Relaxed surfaces of SeSc2C2Nb (P-3m1)

Miller indices refer to the conventional cell with roughly a = 3.3 Å, c = 8.6 Å. A slab's termination, or an adsorbate's site, needn't be the most stable one. Unless it was free, the lattice is the bulk crystal's, which may come from another functional.

A (01-12) slab (10 C, 5 Nb, 10 Sc and 5 Se atoms), relaxed in r2SCAN:
30
Lattice="3.342 0 0 0 10.5134 0 0 0 25.045" pbc="T T F"
Se 0 10.417 7.228
Sc 1.671 2.195 7.468
C 0 3.697 7.726
C 0 6.781 7.938
Sc 1.671 8.355 7.916
Nb 1.671 5.309 8.037
Se 1.671 1.535 9.985
Sc 0 3.667 9.976
C 1.671 5.242 10.089
Nb 0 6.906 10.233
C 1.671 8.448 10.18
Sc 0 9.966 10.26
Sc 1.671 5.329 12.374
Se 0 3.187 12.522
C 0 6.845 12.477
Nb 1.671 8.444 12.522
C 0 10.042 12.568
Sc 1.671 1.045 12.671
Sc 0 6.921 14.785
Nb 0 9.982 14.812
C 1.671 8.439 14.865
C 1.671 1.132 14.955
Sc 0 2.707 15.069
Se 1.671 4.839 15.06
Nb 1.671 1.065 17.008
Sc 1.671 8.532 17.129
C 0 10.107 17.107
C 0 2.677 17.319
Sc 1.671 4.179 17.577
Se 0 6.471 17.817

A (0001) slab (8 C, 4 Nb, 8 Sc and 4 Se atoms), relaxed in r2SCAN:
24
Lattice="3.342 0 0 0 5.7885 0 0 0 32.4527" pbc="T T F"
Se 0 0.085 7.474
Sc 1.671 4.899 9.333
Sc 0 1.85 9.407
C 0 3.846 10.532
C 1.671 0.97 10.591
Nb 1.671 2.898 11.827
Nb 0 5.779 11.864
C 0 1.932 13.104
C 1.671 4.823 13.105
Sc 1.671 0.964 14.332
Sc 0 3.854 14.32
Se 1.671 2.896 16.23
Se 0 5.786 16.223
Sc 0 1.93 18.12
Sc 1.671 4.829 18.132
C 1.671 0.963 19.349
C 0 3.859 19.348
Nb 1.671 2.904 20.589
Nb 0 5.785 20.625
C 0 1.925 21.862
C 1.671 4.836 21.92
Sc 1.671 1.044 23.046
Sc 0 3.784 23.119
Se 1.671 2.81 24.978

A (01-13) slab (20 C, 10 Nb, 20 Sc and 10 Se atoms), relaxed in r2SCAN:
60
Lattice="6.684 0 0 -1.671 12.3456 0 0 0 25.1874" pbc="T T F"
Se 5.013 11.795 7.031
Sc -0.07 10.134 8.168
Sc 3.411 10.135 8.168
C 1.671 8.694 8.458
C 5.012 8.653 8.536
Sc -0.001 4.156 8.867
Sc 3.344 4.159 8.884
C 1.669 5.672 8.896
C 5.016 5.664 8.885
Nb 0.006 7.261 8.907
Nb 3.336 7.263 8.907
Se 1.693 1.935 9.104
Se 4.991 1.935 9.108
Sc 5.013 12.319 9.961
Sc 3.342 0.012 10.107
C 0.006 10.791 10.326
C 3.336 10.791 10.326
Nb 1.671 9.311 10.714
Nb 5.012 9.281 10.73
C 0.002 7.636 10.937
C 3.341 7.637 10.937
Sc 1.671 6.084 11.129
Sc 5.013 6.078 11.127
Se 0.001 4.007 11.443
Se 3.341 4.012 11.459
Sc 1.661 1.977 12.015
Sc 5.023 1.977 12.016
C 0 0.485 12.272
C 3.342 0.491 12.282
Nb 0 11.262 12.594
Nb 3.342 11.262 12.594
C 1.671 9.692 12.915
C 5.013 9.686 12.906
Sc 0.01 8.201 13.172
Sc 3.332 8.201 13.172
Se 1.67 6.171 13.744
Se 5.014 6.165 13.729
Sc 0 4.094 14.058
Sc 3.342 4.1 14.061
C 1.669 2.542 14.251
C 5.014 2.541 14.251
Nb 0 0.867 14.474
Nb 3.343 0.896 14.458
C -0.006 11.733 14.862
C 3.348 11.733 14.862
Sc 5.013 10.166 15.08
Sc 1.671 10.204 15.227
Se -0.022 8.243 16.083
Se 3.364 8.243 16.08
Nb 1.665 2.917 16.28
Nb 5.019 2.915 16.28
C 0.002 4.506 16.291
C 3.339 4.514 16.302
Sc 1.672 6.022 16.32
Sc 5.011 6.019 16.304
C 0 1.483 16.729
C 3.342 1.525 16.652
Sc 1.741 0.043 17.019
Sc 4.944 0.042 17.019
Se 1.671 10.729 18.156
